Relaxed structures from a DFT study of the recoil ejection of Mo from the surface of initially bare Mo(110), then modified (added H: 3.6 per nm²)

They can include metastable forms, forms that only their symmetry keeps from distorting, and reference structures, such as a clean host or a free molecule. Many lattices were held, and may come from another functional. Learned potentials proposed many of the starting structures, and made any amorphous part.

A slab (3 H and 60 Mo atoms), relaxed in r2SCAN with the first 24 atoms held:
63
Lattice="10.4275 0 0 -3.7918 8.0437 0 0 0 23.9" pbc="T T F"
Mo 1.422 0.67 2
Mo 6.636 0.67 2
Mo -0.948 2.011 2
Mo 4.266 2.011 2
Mo 1.896 3.352 2
Mo 7.11 3.352 2
Mo -0.474 4.692 2
Mo 4.74 4.692 2
Mo -2.844 6.033 2
Mo 2.37 6.033 2
Mo 0 7.373 2
Mo 5.214 7.373 2
Mo 0 0 4.223
Mo 5.214 0 4.223
Mo 2.844 1.341 4.223
Mo 8.058 1.341 4.223
Mo 0.474 2.681 4.223
Mo 5.688 2.681 4.223
Mo -1.896 4.022 4.223
Mo 3.318 4.022 4.223
Mo 0.948 5.363 4.223
Mo 6.162 5.363 4.223
Mo -1.422 6.703 4.223
Mo 3.792 6.703 4.223
Mo 1.421 0.671 6.445
Mo 6.638 0.67 6.449
Mo -0.949 2.011 6.449
Mo 4.266 2.01 6.444
Mo 1.898 3.352 6.449
Mo 7.109 3.352 6.445
Mo -0.474 4.692 6.444
Mo 4.739 4.692 6.449
Mo -2.841 6.033 6.449
Mo 2.369 6.034 6.445
Mo -0.001 7.373 6.449
Mo 5.214 7.373 6.444
Mo 5.215 0.001 8.689
Mo 2.846 1.339 8.696
Mo 8.064 1.333 8.671
Mo 0.476 2.682 8.689
Mo 5.684 2.678 8.695
Mo -1.893 4.02 8.696
Mo 3.324 4.015 8.671
Mo 0.944 5.359 8.695
Mo 6.163 5.363 8.689
Mo -1.416 6.696 8.671
Mo 3.794 6.701 8.696
Mo 6.632 8.04 8.695
Mo 1.428 0.645 10.786
Mo 6.66 0.656 10.828
Mo 4.253 2.036 10.822
Mo 9.477 1.983 10.827
Mo 1.921 3.337 10.828
Mo 7.116 3.326 10.786
Mo -0.486 4.717 10.822
Mo 4.737 4.664 10.827
Mo -2.819 6.018 10.828
Mo 2.376 6.008 10.786
Mo -0.002 7.346 10.827
Mo 5.201 7.398 10.822
H 4.946 0.563 11.901
H 0.206 3.244 11.901
H 5.894 5.925 11.901
